Relaxed surfaces of Na4NbTaAl2O10 (Pm)

Miller indices refer to the conventional cell with roughly a = 5.5 Å, b = 13.8 Å, c = 5.7 Å, beta = 90.0°. A slab's termination, or an adsorbate's site, needn't be the most stable one. Unless it was free, the lattice is the bulk crystal's, which may come from another functional.

A (011) slab (8 Al, 16 Na, 4 Nb, 40 O and 4 Ta atoms), relaxed in r2SCAN with the first 34 atoms held:
72
Lattice="5.5064 0 0 0.0038 14.9177 0 0 0 28.4064" pbc="T T F"
O 0.801 7.103 12.026
O 1.989 14.56 12.023
Na 2.792 1.72 12.389
Al 2.502 7.267 12.425
Na 5.356 9.145 12.386
Al 0.289 14.721 12.413
O 5.48 1.531 12.643
O 4.043 3.896 12.704
O 2.846 8.987 12.657
O 4.252 11.348 12.707
O 1.291 3.983 12.911
O 1.501 11.43 12.905
Na 5.356 5.908 13.72
Na 2.796 13.345 13.747
O 2.846 6.211 13.801
O 5.483 13.658 13.794
Ta 2.688 4.279 14.21
Nb 5.438 11.722 14.194
O 2.732 2.343 14.611
O 0.091 9.792 14.609
Na 0.047 2.654 14.657
Na 2.592 10.094 14.692
O 4.252 4.571 15.501
O 4.047 12.023 15.504
O 1.501 4.652 15.699
O 1.294 12.107 15.712
O 0.091 7.015 15.754
O 2.736 14.469 15.762
Al 3.042 1.278 15.99
Na 2.592 6.86 16.026
Al 5.255 8.736 15.988
Na 0.051 14.281 16.014
O 4.742 1.44 16.382
O 3.555 8.899 16.382
O 3.556 8.988 7.955
O 0.356 10.617 8.016
Na 2.49 10.99 8.25
Nb 5.059 9.269 8.894
O 0.189 7.446 9.266
Na 2.397 7.728 9.348
O 2.586 12.28 10.338
O 4.175 10.027 10.418
O 3.936 2.537 10.466
O 0.241 4.754 10.493
O 1.353 9.805 10.475
Na 0.096 11.964 10.511
Al 5.305 6.49 10.7
Na 2.574 4.615 10.762
Al 3.104 13.74 11.015
O 3.578 6.68 11.103
O 4.746 14.112 11.128
Nb 5.221 3.194 11.529
Ta 2.639 10.554 11.551
Nb 5.379 5.442 16.853
Ta 2.482 12.811 16.87
O 1.992 1.884 17.275
O 0.829 9.326 17.308
Al 0.351 2.263 17.393
Al 2.559 9.515 17.71
Na 5.354 11.407 17.68
O 4.117 6.204 17.924
O 3.005 11.249 17.912
O 1.187 13.465 17.944
Na 2.857 4.005 17.999
O 1.435 5.991 17.977
O 5.342 3.716 18.089
Na 5.167 8.305 19.103
O 2.948 8.542 19.135
Ta 2.308 6.72 19.489
Na 5.255 4.994 20.211
O 3.101 5.317 20.327
O 0.81 7.003 20.457

A (10-1) slab (12 Al, 24 Na, 6 Nb, 60 O and 6 Ta atoms), relaxed in r2SCAN with the first 36 atoms held:
108
Lattice="7.9182 0 0 0 13.7915 0 0 0 25.7951" pbc="T T F"
Na 1.81 5.145 11.404
Na 1.81 8.647 11.404
Na 5.913 1.781 11.53
Na 5.913 12.011 11.53
O 7.589 3.673 11.649
Na 5.509 5.147 11.638
O 6.974 6.896 11.559
Na 5.509 8.645 11.638
O 7.589 10.118 11.649
O 4.54 0 11.737
O 3.929 3.23 11.65
O 3.929 10.561 11.65
Na 1.678 1.78 11.807
Na 1.678 12.012 11.807
O 1.674 6.896 12.86
Al 7.851 6.896 13.077
O 7.9 1.51 13.347
O 7.9 12.282 13.347
O 4.031 5.395 13.423
O 4.031 8.397 13.423
Al 4.271 0 13.464
O 1.748 3.674 13.471
O 1.748 10.117 13.471
Ta 3.664 3.453 13.559
Nb 7.605 3.451 13.57
Ta 3.664 10.339 13.559
Nb 7.605 10.34 13.57
O 3.431 1.51 13.847
O 5.69 3.231 13.775
Al 3.168 6.896 13.782
O 5.69 10.561 13.775
O 3.431 12.282 13.847
O 7.463 5.394 13.93
O 7.463 8.398 13.93
Al 7.492 0 14.178
O 5.758 0 14.391
Na 1.765 1.882 7.486
Na 5.435 5.101 7.459
O 3.449 6.896 7.503
Na 5.435 8.69 7.459
Na 1.765 11.91 7.486
O 7.874 3.324 7.648
O 3.625 3.597 7.65
O 3.625 10.195 7.65
O 7.874 10.468 7.648
O 0.493 0 7.754
Na 1.946 5.237 7.754
Na 1.946 8.555 7.754
Na 6.237 1.569 7.975
Na 6.237 12.222 7.975
O 5.857 6.896 8.893
Al 4.089 6.896 9.103
O 4.216 1.463 9.335
O 4.216 12.328 9.335
Al 0.475 0 9.489
Nb 3.802 3.411 9.451
Ta 7.793 3.49 9.472
O 5.837 3.697 9.508
O 0.319 5.424 9.51
O 0.319 8.367 9.51
O 5.837 10.095 9.508
Ta 7.793 10.301 9.472
Nb 3.802 10.38 9.451
O 1.869 3.19 9.79
Al 7.323 6.896 9.824
O 1.869 10.602 9.79
O 7.57 1.537 9.928
O 3.673 5.37 9.934
O 3.673 8.421 9.934
O 7.57 12.255 9.928
Al 3.709 0 10.177
O 1.979 0 10.425
Na 5.596 5.17 15.25
Na 5.596 8.622 15.25
Na 1.764 1.762 15.379
Na 1.764 12.029 15.379
Na 1.428 5.153 15.562
O 2.869 6.896 15.552
Na 1.428 8.638 15.562
O 7.807 3.262 15.691
O 3.507 3.672 15.676
O 3.507 10.119 15.676
O 7.807 10.53 15.691
O 0.364 0 15.774
Na 5.53 1.708 15.863
Na 5.53 12.083 15.863
O 5.445 6.896 16.749
Al 3.711 6.896 17.104
Al 0.099 0 17.541
Ta 7.665 3.367 17.51
Nb 3.662 3.553 17.49
Al 6.953 6.896 17.534
Nb 3.662 10.238 17.49
Ta 7.665 10.424 17.51
O 3.821 1.524 17.562
O 5.572 3.648 17.567
O 5.572 10.144 17.567
O 3.821 12.268 17.562
O 7.703 5.371 17.673
O 7.703 8.42 17.673
O 1.617 3.255 17.832
O 1.617 10.537 17.832
O 7.212 1.557 17.86
O 3.383 5.367 17.933
O 3.383 8.424 17.933
O 7.212 12.234 17.86
Al 3.147 0 17.973
O 1.556 0 18.441

A (101) slab (12 Al, 24 Na, 6 Nb, 60 O and 6 Ta atoms), relaxed in r2SCAN with the first 36 atoms held:
108
Lattice="7.9128 0 0 0 13.7915 0 0 0 25.8055" pbc="T T F"
Na 5.989 5.147 11.407
Na 5.989 8.645 11.407
Na 1.868 1.78 11.541
Na 1.868 12.012 11.541
O 0.815 6.896 11.57
O 3.246 0 11.745
O 3.859 3.231 11.656
O 0.207 3.674 11.663
Na 2.275 5.145 11.659
Na 2.275 8.647 11.659
O 0.207 10.117 11.663
O 3.859 10.561 11.656
Na 6.11 1.781 11.808
Na 6.11 12.011 11.808
O 6.115 6.896 12.868
Al 7.855 6.896 13.093
O 7.799 1.51 13.358
O 3.761 5.394 13.434
O 3.761 8.398 13.434
O 7.799 12.282 13.358
Al 3.515 0 13.47
O 6.045 3.673 13.486
O 6.045 10.118 13.486
Ta 0.18 3.453 13.582
Nb 4.125 3.451 13.564
Ta 0.18 10.339 13.582
Nb 4.125 10.34 13.564
O 2.097 3.23 13.785
Al 4.626 6.896 13.794
O 2.097 10.561 13.785
O 4.358 1.51 13.852
O 0.328 5.395 13.944
O 0.328 8.397 13.944
O 4.358 12.282 13.852
Al 0.295 0 14.185
O 2.03 0 14.399
Na 2.431 5.135 7.437
Na 2.431 8.657 7.437
Na 5.995 1.881 7.502
O 4.331 6.896 7.522
Na 5.995 11.911 7.502
O 7.818 3.315 7.664
O 4.174 3.595 7.652
O 4.174 10.196 7.652
O 7.818 10.476 7.664
O 7.271 0 7.757
Na 5.841 5.235 7.763
Na 5.841 8.556 7.763
Na 1.568 1.576 7.992
Na 1.568 12.216 7.992
O 1.939 6.896 8.906
Al 3.703 6.896 9.13
O 3.577 1.466 9.352
O 3.577 12.325 9.352
Al 7.309 0 9.49
Ta 3.987 3.411 9.468
Nb 0.003 3.49 9.471
O 1.964 3.694 9.508
O 7.466 5.426 9.509
O 7.466 8.365 9.509
O 1.964 10.098 9.508
Nb 0.003 10.301 9.471
Ta 3.987 10.38 9.468
O 5.909 3.187 9.807
Al 0.471 6.896 9.833
O 5.909 10.605 9.807
O 0.226 1.532 9.928
O 0.226 12.259 9.928
O 4.117 5.367 9.952
O 4.117 8.424 9.952
Al 4.082 0 10.187
O 5.81 0 10.436
Na 2.209 5.165 15.267
Na 2.209 8.626 15.267
Na 6.015 1.763 15.377
Na 6.015 12.028 15.377
Na 6.362 5.162 15.599
O 4.918 6.896 15.563
Na 6.362 8.629 15.599
O 7.884 3.252 15.688
O 4.305 3.657 15.698
O 4.305 10.134 15.698
O 7.884 10.54 15.688
O 7.409 0 15.779
Na 2.271 1.72 15.861
Na 2.271 12.072 15.861
O 2.356 6.896 16.761
Al 4.089 6.896 17.126
Al 7.688 0 17.538
Nb 0.125 3.36 17.51
Ta 4.136 3.547 17.508
Al 0.834 6.896 17.513
Ta 4.136 10.244 17.508
Nb 0.125 10.431 17.51
O 3.977 1.526 17.606
O 2.227 3.648 17.567
O 0.075 5.374 17.634
O 0.075 8.418 17.634
O 2.227 10.144 17.567
O 3.977 12.265 17.606
O 0.59 1.556 17.848
O 0.59 12.235 17.848
O 6.175 3.243 17.858
O 4.422 5.367 17.948
O 4.422 8.425 17.948
O 6.175 10.548 17.858
Al 4.651 0 18.006
O 6.247 0 18.461

A (110) slab (12 Al, 24 Na, 6 Nb, 60 O and 6 Ta atoms), relaxed in r2SCAN with the first 47 atoms held:
108
Lattice="5.6863 0 0 -0.0037 14.8501 0 0 0 30.0038" pbc="T T F"
Na 5.512 5.862 11.997
O 3.777 0.284 12.086
Na 2.642 13.18 12.181
O 0.352 13.458 12.214
O 3.208 5.997 12.326
Al 2.339 7.519 12.564
O 1.534 10.96 12.634
O 4.156 3.466 12.829
O 1.312 3.954 12.801
O 4.368 11.295 12.993
Al 5.167 14.744 13.064
O 0.355 1.412 13.333
Na 5.512 9.111 13.294
O 3.208 8.786 13.439
Na 2.645 1.636 13.501
O 0.933 7.13 13.539
Nb 5.674 3.232 14.012
Ta 2.85 10.648 14.013
Na 3.02 4.835 14.565
O 4.746 14.114 14.643
Na 0.191 12.161 14.731
O 2.483 12.436 14.775
O 5.323 4.977 14.88
Al 0.508 6.499 15.119
O 1.312 9.94 15.191
O 4.372 2.444 15.388
O 1.538 2.934 15.359
O 4.156 10.274 15.547
Al 3.352 13.723 15.621
O 2.487 0.39 15.894
Na 3.02 8.087 15.863
O 5.323 7.766 15.994
Na 0.195 0.619 16.052
O 1.91 6.108 16.098
Ta 2.854 2.211 16.573
Nb 5.674 9.63 16.566
Na 5.516 3.82 17.111
O 3.777 13.093 17.2
Na 2.645 11.139 17.295
O 0.355 11.416 17.328
O 3.212 3.956 17.44
Al 2.342 5.477 17.678
O 1.538 8.918 17.748
O 4.159 1.425 17.943
O 1.316 1.912 17.915
O 4.372 9.253 18.107
Al 5.17 12.702 18.178
Na 1.505 4.738 6.715
O 0 6.543 6.77
Na 1.68 7.712 7.491
O 3.048 6.041 7.558
O 4.733 13.597 7.575
Na 4.53 9.286 7.742
O 1.83 12.736 7.698
O 5.51 4.104 7.987
Na 0.834 14.751 8.032
Nb 4.736 5.905 8.182
O 0.928 9.552 8.481
O 3.398 10.969 8.502
Al 1.651 11.137 8.481
Ta 3.48 13.046 8.686
O 5.138 7.398 9.356
O 2.887 14.77 9.478
Al 5.571 3.557 9.666
O 5.273 1.831 9.894
Al 0.466 8.68 10.025
O 4.222 4.64 10.144
O 1.327 11.788 10.106
O 1.247 4.559 10.283
O 4.249 12.509 10.435
Al 3.78 1.108 10.507
Na 3.025 10.117 10.834
O 2.663 2.399 10.854
Na 1.149 0.757 11.023
O 1.772 8.162 11.024
O 5.228 9.838 10.956
Ta 2.754 4.258 11.396
Nb 5.662 11.695 11.415
Na 5.467 7.019 18.193
Na 2.558 14.518 18.312
O 0.354 14.23 18.378
O 0.897 5.121 18.634
O 3.212 6.744 18.563
Nb 0.005 1.166 19.109
Ta 2.862 8.625 19.121
Na 3.088 2.882 19.63
O 4.666 12.136 19.709
Na 0.168 10.189 19.915
O 5.361 2.865 19.97
O 2.509 10.339 19.974
Al 0.572 4.377 20.206
O 1.784 0.847 20.33
O 1.5 7.813 20.473
O 4.691 0.254 20.713
O 4.254 8.207 20.662
Na 3.053 5.903 20.794
Al 3.498 11.533 20.866
O 1.977 4.068 21.115
O 5.257 5.541 21.153
O 2.463 12.955 21.325
Ta 2.97 14.779 21.416
Nb 5.674 7.337 21.483
Na 0.215 12.791 21.584
O 4.525 11.072 22.144
Na 1.403 2.447 22.453
O 2.717 0.652 23.025
O 0.04 7.775 23.207
Na 4.472 9.564 23.589
